Relaxed point defects in Ba2MgSeO6 (Fm-3m)

Each is one defect in a periodic cell, named by the atoms that it adds and removes. Nearby atoms may have rearranged, and its site needn't be the most stable one. Unless it was free, the lattice is the bulk crystal's, which may come from another functional.

Se in place of one Ba atom (Ba11Mg6O36Se7, charge +1, atomic moments summing to 0.9 μB), loosely relaxed in r2SCAN:
60
Lattice="7.9676 -3.9838 3.9838 7.9676 3.9838 -3.9838 3.9838 7.9676 3.9838" pbc="T T T"
Ba 9.937 2.003 -1.944
O 7.933 3.933 -1.784
Mg 11.805 4.101 -0.082
Mg 8.089 7.842 -0.145
O 5.808 0.048 0.014
Mg 7.955 0.047 -0.035
O 10.118 0.014 -0.006
Se 11.975 0.015 -0.015
O 13.822 0.011 -0.006
O 11.975 1.833 -0.003
O 7.934 2.14 0.044
O 9.781 3.945 0.043
O 6.108 3.988 0.018
Se 7.982 4 -0.003
O 13.999 4.009 -0.023
Mg 4.108 4.066 0.01
O 7.934 5.811 0.016
O 11.976 6.154 0.029
O 10.12 7.999 0.012
Se 11.934 7.954 -0.008
O 11.953 9.816 0.025
O 3.796 1.864 0.144
Mg 11.899 11.807 0.057
O 2.134 0.152 0.16
Se 2.001 1.998 0.975
O 4.054 -0.061 1.837
O 11.958 -0.007 1.823
O 7.946 3.995 1.848
O 15.826 4.091 1.834
O 11.926 7.99 1.849
Ba 9.958 5.97 1.921
Ba 9.979 2.002 1.959
Ba 13.97 1.98 1.99
Ba 5.904 2.078 1.976
Ba 5.972 5.995 1.99
Ba 13.876 6.042 2.039
Ba 9.943 9.955 1.985
O 7.947 0.011 2.124
O 11.933 3.984 2.144
O 15.955 7.972 2.145
O 4.025 4.028 2.189
O 7.926 8 2.27
Se 7.75 0.206 3.995
O 7.945 1.923 3.958
O 11.93 2.131 3.963
O 5.827 4.007 4.022
Mg 7.947 4.025 3.984
O 10.101 3.973 3.981
Se 11.933 3.972 3.962
O 13.774 3.967 3.957
O 11.919 5.828 3.975
O 7.94 6.13 4.007
O 15.961 6.145 3.964
Se 8.037 7.885 4.05
O 8.383 -2.172 4.182
O 10.125 -0.396 4.185
O 11.957 3.973 5.802
Ba 13.951 5.961 5.787
Ba 9.985 1.955 5.986
Ba 9.993 5.92 5.991

Se in place of one Mg atom (Ba12Mg5O36Se7, charge +4), loosely relaxed in r2SCAN:
60
Lattice="7.9676 -3.9838 3.9838 7.9676 3.9838 -3.9838 3.9838 7.9676 3.9838" pbc="T T T"
Ba 5.998 2.03 -1.988
Ba 9.912 2.024 -1.996
Ba 9.893 5.973 -1.996
O 7.944 3.981 -1.704
Mg 7.968 7.914 -0.052
O 3.973 1.745 0.006
O 11.962 1.751 -0.02
O 7.951 2.137 0.041
Mg 11.951 3.935 -0.047
Mg 3.984 3.99 0.01
Se 7.963 3.971 0.044
O 9.808 3.964 0.039
O 14.095 4.02 -0.017
O 11.939 6.001 -0.013
Se 11.938 7.71 -0.001
O 10.161 7.966 0.012
O 11.941 10.094 0.018
Mg 7.968 0.049 0.051
O 1.597 0.119 0.134
O 14.336 0.132 0.12
O 6.082 3.983 0.058
O 7.964 5.838 0.054
O 11.961 0.003 1.747
O 3.974 -0.021 1.754
O 11.945 7.955 1.757
O 7.963 3.986 1.88
O 15.939 4.035 1.856
Ba 6.023 -1.999 2.027
Ba 9.939 -1.992 2.032
Ba 6.015 1.999 1.994
Ba 9.921 1.992 1.998
Ba 14.011 1.986 1.993
O 11.966 3.969 2.019
Ba 6.005 5.935 1.953
Ba 9.928 5.938 1.953
Ba 13.978 5.937 1.955
O 7.985 0.038 2.139
O 3.97 3.987 2.225
O 7.927 7.96 2.229
O 15.97 7.969 2.209
Se 11.966 3.98 3.728
Se 3.982 7.757 3.775
O 7.992 -1.707 3.983
Se 7.972 0.042 3.974
O 9.853 0.056 3.984
O 7.973 1.877 3.988
O 11.967 2.223 3.989
O 5.754 3.977 3.987
Mg 7.968 3.955 3.956
O 10.183 3.985 3.978
O 13.744 3.996 3.984
O 11.958 5.738 3.973
O 7.933 6.191 3.987
O 15.976 6.211 3.979
O 9.931 7.933 3.964
O 13.972 7.945 3.952
Se 8.224 7.953 3.983
Se 15.679 7.965 3.972
Ba 9.932 1.951 5.937
O 11.961 3.999 6.113

Se in place of one Mg atom (Ba12Mg5O36Se7, charge +2), loosely relaxed in r2SCAN:
60
Lattice="7.9676 -3.9838 3.9838 7.9676 3.9838 -3.9838 3.9838 7.9676 3.9838" pbc="T T T"
Ba 9.946 1.994 -1.971
Ba 5.998 2.059 -2.024
Ba 9.901 5.953 -2.022
O 7.953 4.003 -1.686
O 1.856 -0.001 0.018
O 4.001 1.76 0
O 11.89 1.834 -0.016
Mg 11.959 3.91 -0.034
O 14.094 4.034 -0.012
O 11.94 6.02 -0.02
Se 11.946 7.74 -0.017
O 10.168 7.967 -0.002
O 11.937 10.107 0.009
Mg 8.017 0.045 0.054
O 7.962 2.142 0.051
O 6.1 3.991 0.066
Se 7.975 3.984 0.063
O 9.814 3.99 0.054
O 7.968 5.856 0.061
O 4.002 -0.019 1.763
O 11.893 -0.001 1.845
O 11.945 7.958 1.76
Ba 14.001 1.932 1.932
O 7.972 3.994 1.892
O 15.933 4.034 1.858
Ba 9.958 -1.97 2.004
Ba 6.021 1.995 1.993
Ba 9.949 1.973 1.982
O 11.973 3.974 2.047
Ba 9.945 5.947 1.966
Ba 6 5.951 1.966
Ba 13.985 5.97 1.985
Ba 6.018 -2.033 2.055
O 7.984 0.043 2.138
O 15.875 7.966 2.109
O 3.968 3.983 2.197
O 7.984 7.959 2.204
Se 11.973 3.972 3.762
Mg 11.942 0.012 3.94
Mg 15.921 3.991 3.942
Se 4.118 7.838 3.86
O 7.98 -1.696 3.998
Se 7.978 0.056 3.983
O 9.837 0.056 4.006
O 7.974 1.876 3.985
O 11.967 2.207 3.99
O 5.754 3.982 3.967
Mg 7.972 3.966 4.01
O 10.192 3.984 3.988
O 13.742 3.968 3.987
O 11.967 5.747 3.983
O 15.875 6.103 3.985
O 7.99 6.169 3.982
O 9.928 7.947 3.972
Se 8.201 7.951 3.976
O 14.057 7.954 3.968
Se 15.872 7.958 3.973
O 17.625 7.962 3.975
Ba 9.938 1.997 5.981
O 11.953 3.986 6.131

Se in place of one Mg atom (Ba12Mg5O36Se7, charge +3, atomic moments summing to 0.9 μB), loosely relaxed in r2SCAN:
60
Lattice="7.9676 -3.9838 3.9838 7.9676 3.9838 -3.9838 3.9838 7.9676 3.9838" pbc="T T T"
Ba 6.004 2.035 -2.001
Ba 9.91 2.029 -2.003
Ba 9.891 5.939 -2.028
O 7.947 3.985 -1.721
O 1.808 0.027 0.041
Mg 7.967 0.04 0.042
O 14.132 0.039 0.029
O 3.992 1.776 0.004
O 11.946 1.776 -0.015
O 7.951 2.141 0.041
Mg 11.951 3.933 -0.049
Mg 3.984 3.983 0.002
O 9.805 3.973 0.042
O 14.098 4.024 -0.008
O 11.937 6.011 -0.013
Se 11.938 7.725 -0.001
Mg 7.967 7.93 -0.035
O 10.161 7.961 0.005
O 11.944 10.118 0.03
O 6.092 3.99 0.056
Se 7.96 3.981 0.054
O 7.962 5.84 0.05
O 3.99 -0.017 1.78
O 11.945 0.003 1.778
O 11.942 7.95 1.769
O 7.961 3.991 1.88
O 15.941 4.032 1.858
Ba 6.026 -2.005 2.03
Ba 9.931 -2.002 2.036
Ba 6.016 1.991 1.991
Ba 9.92 1.988 1.993
Ba 14.012 1.954 1.957
O 11.966 3.968 2.029
Ba 9.931 5.945 1.966
Ba 13.971 5.947 1.964
Ba 5.981 5.965 1.983
O 7.985 0.039 2.143
O 3.97 3.984 2.218
O 7.956 7.961 2.198
O 15.944 7.967 2.183
Se 11.966 3.981 3.742
Se 3.985 7.831 3.849
O 7.989 -1.723 3.987
Se 7.976 0.052 3.984
O 9.844 0.055 3.993
O 7.974 1.877 3.993
O 11.967 2.217 3.986
O 5.753 3.976 3.987
Mg 7.968 3.972 3.975
O 10.183 3.984 3.979
O 13.743 3.987 3.979
O 11.962 5.751 3.969
O 7.959 6.164 3.986
O 15.947 6.18 3.98
O 9.891 7.943 3.969
Se 8.159 7.957 3.984
O 14.011 7.951 3.961
Se 15.743 7.965 3.975
Ba 9.955 1.981 5.967
O 11.961 4.011 6.136
